Relaxed structures: C2/c Ba2ZnO3(001) on Pm-3m SrTiO3(100)

2 cells of Ba2ZnO3(001) on 4 of SrTiO3(100), with [100] along [011]; the film is strained by −2.6% and −4.9% in the plane and +3.3% along its normal. The learned potential PET-MAD placed the film on the substrate, for up to three pairs of terminations. DFT then relaxed up to 6 Å on each side of the interface, with the rest of the substrate held and the rest of the film rigid, and the same atoms of each slab alone.

The strained slab of C2/c Ba2ZnO3(001) alone (24 Ba, 36 O and 12 Zn atoms), relaxed in r2SCAN+rVV10:
72
Lattice="3.902 3.902 0 -7.804 7.804 0 0 0 32" pbc="T T F"
O 0.963 6.77 6.912
O -4.891 8.722 6.912
Ba -0.884 4.978 7.216
Ba -6.737 6.929 7.216
O -0.376 0.896 8.14
O -2.327 6.75 8.14
Zn -1.899 2.093 8.327
Zn -3.85 7.946 8.328
Ba 1.646 2.469 8.411
Ba -4.207 4.419 8.411
O -1.843 3.741 9.523
O 0.795 4.958 9.476
O -5.059 6.908 9.475
O -3.794 9.594 9.524
Zn -0.235 3.817 10.641
Zn -2.186 9.67 10.641
Ba 3.313 4.174 10.802
Ba -2.54 6.125 10.802
O 0.978 2.339 11.061
O -0.972 8.192 11.061
Ba 0.947 6.579 11.807
Ba -4.907 8.53 11.807
O -0.935 4.639 12.316
O -2.886 10.492 12.316
O 2.445 4.925 13.214
O -3.408 6.876 13.214
Ba 0.579 2.958 13.713
Ba -1.372 8.811 13.713
O 0.552 7.222 14.474
O -5.301 9.173 14.474
Ba -1.803 5.398 14.75
Ba -3.754 11.251 14.75
Zn 1.738 5.747 14.878
Zn -4.115 7.698 14.878
O -0.549 1.921 16.003
O 0.655 4.604 15.994
O -5.198 6.554 15.994
O -2.5 7.774 16.003
Zn -0.486 3.534 17.125
Zn -2.437 9.387 17.125
Ba -0.134 7.075 17.249
Ba -5.987 9.026 17.249
O -1.983 4.688 17.526
O -3.934 10.541 17.526
Ba 2.305 4.687 18.288
Ba -3.548 6.638 18.288
O 0.384 2.865 18.782
O -1.567 8.718 18.782
O 0.613 6.187 19.688
O -5.24 8.138 19.688
Ba -1.319 4.324 20.192
Ba -3.27 10.177 20.192
O 2.929 4.305 20.942
O -2.924 6.256 20.942
Ba 1.101 1.959 21.191
Ba -0.85 7.812 21.191
Zn 1.444 5.506 21.368
Zn -4.409 7.457 21.368
O -2.371 3.215 22.473
O 0.311 4.476 22.54
O -5.542 6.427 22.54
O -4.322 9.068 22.473
Ba 2.801 3.603 23.6
Ba -3.052 5.554 23.6
Zn -0.73 3.264 23.675
Zn -2.681 9.117 23.675
O 0.459 1.741 23.867
O -1.492 7.594 23.867
Ba 0.278 6.151 24.8
Ba -5.575 8.102 24.8
O -1.498 4.293 25.1
O -3.449 10.146 25.1
